Relaxed crystal structures

Ni2ZrIn (Fm-3m), relaxed in PBEsol:
{"group": "Fm-3m", "cell": {"a": 6.23}, "sites": [["Ni", "8c", 0.25, 0.25, 0.25], ["Zr", "4a", 0, 0, 0], ["In", "4b", 0.5, 0.5, 0.5]]}
